Relaxed surfaces of Re2O7 (P212121)

Miller indices refer to the conventional cell with roughly a = 5.5 Å, b = 12.6 Å, c = 15.4 Å. A slab's termination, or an adsorbate's site, needn't be the most stable one. Unless it was free, the lattice is the bulk crystal's, which may come from another functional.

A (001) slab (56 O and 16 Re atoms), relaxed in r2SCAN:
72
Lattice="5.4757 0 0 0 12.5814 0 0 0 29.037" pbc="T T F"
O 2.761 0.72 7.306
O 0.096 2.565 7.294
O 0.283 9.429 7.508
O 2.886 6.44 7.581
O 1.393 4.274 8.846
O 4.147 11.612 8.8
Re 3.093 0.357 8.919
Re 0.353 2.931 8.919
O 4.196 4.257 8.86
O 1.484 11.586 8.936
Re 3.682 5.952 8.987
Re 1.004 9.874 8.967
O 5.1 6.865 9.126
O 2.424 8.971 9.151
O 1.449 1.643 9.412
O 4.191 1.659 9.376
O 5.42 9.519 10.337
O 2.706 6.23 10.439
O 2.814 0.006 10.97
O 0.011 3.333 10.977
O 1.312 7.938 11.987
O 4.053 7.88 12.006
O 0.378 0.635 12.182
O 3.083 2.647 12.216
Re 4.486 3.571 12.414
Re 5.122 9.222 12.404
O 4.05 10.536 12.431
O 1.25 10.575 12.355
Re 1.77 12.272 12.36
O 3.969 5.264 12.545
Re 2.379 6.627 12.481
O 1.305 5.319 12.584
O 2.538 0.123 13.804
O 5.278 3.053 13.816
O 5.427 8.956 14.043
O 2.666 7.011 14.104
O 5.404 11.861 14.933
O 2.689 9.916 14.994
O 2.54 3.238 15.221
O 5.276 6.168 15.233
O 1.231 1.027 16.492
O 4.043 0.971 16.453
Re 1.748 2.72 16.623
O 1.313 8.337 16.606
Re 2.384 9.65 16.633
Re 5.117 12.245 16.556
Re 4.508 6.6 16.677
O 3.988 8.297 16.682
O 0.345 3.644 16.821
O 3.116 5.656 16.855
O 1.316 10.992 17.031
O 4.05 10.934 17.05
O 2.749 2.958 18.06
O 0.076 6.285 18.067
O 5.443 0.061 18.598
O 2.682 9.353 18.7
O 4.187 4.647 19.625
O 1.454 4.632 19.661
O 5.162 9.901 19.886
O 2.363 12.008 19.911
Re 0.945 0.339 20.05
Re 3.09 3.359 20.118
Re 0.355 5.933 20.118
O 4.222 7.286 20.101
Re 3.742 8.998 20.07
O 1.458 2.034 20.177
O 4.13 2.017 20.191
O 1.41 7.26 20.237
O 3.021 9.443 21.529
O 0.148 12.432 21.456
O 2.834 3.726 21.743
O 0.024 5.57 21.731
